Relaxed structures from a DFT study of the aqueous cleavage of the Ge-O bond of Ge(OH)3-OSiH3 (a cluster model of SiGe's oxide) by HBr; 3 further explicit waters, its parts already together

They can include metastable forms and fragments. Learned potentials proposed many of the starting structures.

The reactants' complex (1 Br, 1 Ge, 13 H, 7 O and 1 Si atoms, singlet), relaxed in B3LYP-D4 in a continuum of water:
23
pbc="F F F"
O 0.185 0.506 -1.684
Ge 0.961 -0.694 -0.643
O 2.073 -0.068 0.567
O -0.245 -1.678 0.257
O 1.88 -1.755 -1.698
Si 2.095 -1.995 -3.322
Br -0.941 3.183 -0.122
O 0.518 1.469 2.261
O -1.326 -0.349 2.225
O -3.139 1.023 1.078
H -0.166 1.292 -1.196
H 1.613 0.503 1.231
H -0.917 -2.083 -0.317
H 0.796 -2.285 -3.976
H 3.004 -3.154 -3.466
H 2.701 -0.795 -3.946
H -2.601 1.756 0.691
H 0.138 2.148 1.65
H 0.808 1.941 3.058
H -0.958 -0.943 1.489
H -2.117 0.172 1.806
H -3.765 1.454 1.683
H -0.601 0.351 2.373

The products' complex (1 Br, 1 Ge, 13 H, 7 O and 1 Si atoms, singlet), relaxed in B3LYP-D4 in a continuum of water:
23
pbc="F F F"
O 0.816 -0.405 -0.5
Ge -0.517 -1.447 0.052
O 0.065 -2.53 1.304
O -1.178 -2.482 -1.213
O 1.731 1.091 1.522
Si 0.955 2.525 1.831
Br -2.197 -0.035 0.876
O -2.041 -0.847 -3.235
O 1.437 -1.134 3.148
O -0.046 0.985 -2.592
H 1.441 0.571 0.723
H 0.584 -2.049 2.012
H -1.52 -1.953 -1.978
H -0.102 2.338 2.856
H 0.345 3.053 0.587
H 1.963 3.478 2.351
H -0.448 1.825 -2.32
H -2.005 -1.197 -4.14
H -2.959 -0.554 -3.114
H 1.624 -0.302 2.652
H 2.308 -1.515 3.34
H -0.801 0.419 -2.878
H 0.54 0.164 -1.282

An intermediate (1 Br, 1 Ge, 13 H, 7 O and 1 Si atoms, singlet), relaxed in B3LYP-D4 in a continuum of water:
23
pbc="F F F"
O 1.558 -0.794 0.211
Ge -0.002 -0.92 1.101
O -0.068 -0.425 2.82
O -1.538 -1.118 0.185
O -0.21 1.128 0.795
Si -0.264 2.375 1.93
Br 0.267 -3.312 1.448
O -0.814 -0.864 -2.577
O -0.255 1.623 -1.682
O 1.72 -1.956 -2.303
H 1.765 0.137 0.019
H 0.022 -1.18 3.423
H -2.013 -0.27 0.15
H -1.453 2.219 2.791
H 0.978 2.38 2.729
H -0.367 3.62 1.134
H 1.737 -2.923 -2.234
H -0.472 0.742 -2.101
H -1.174 -1.125 -1.704
H -0.251 1.379 -0.217
H -0.971 2.223 -1.945
H 1.735 -1.632 -1.373
H 0.07 -1.304 -2.6

An intermediate (1 Br, 1 Ge, 13 H, 7 O and 1 Si atoms, singlet), relaxed in B3LYP-D4 in a continuum of water:
23
pbc="F F F"
O -1.302 0.727 0.273
Ge -0.06 0.436 -1.202
O 1.295 0.969 -0.137
O -1.062 1.596 -2.122
O -0.505 -1.283 -1.146
Si 0.231 -2.729 -1.449
Br 1.535 0.139 -3.177
O -1.29 3.153 1.273
O -0.974 -0.924 2.246
O 1.714 -0.885 1.903
H -1.302 1.661 0.651
H 2.123 1.033 -0.642
H -0.685 1.75 -3.004
H -0.478 -3.734 -0.619
H 1.662 -2.697 -1.068
H 0.106 -3.105 -2.877
H -1.205 0.072 1.047
H -0.427 3.574 1.124
H -1.927 3.735 0.827
H -1.321 -1.805 2.037
H 0.015 -1.014 2.214
H 2.201 -0.481 2.636
H 1.659 -0.186 1.211
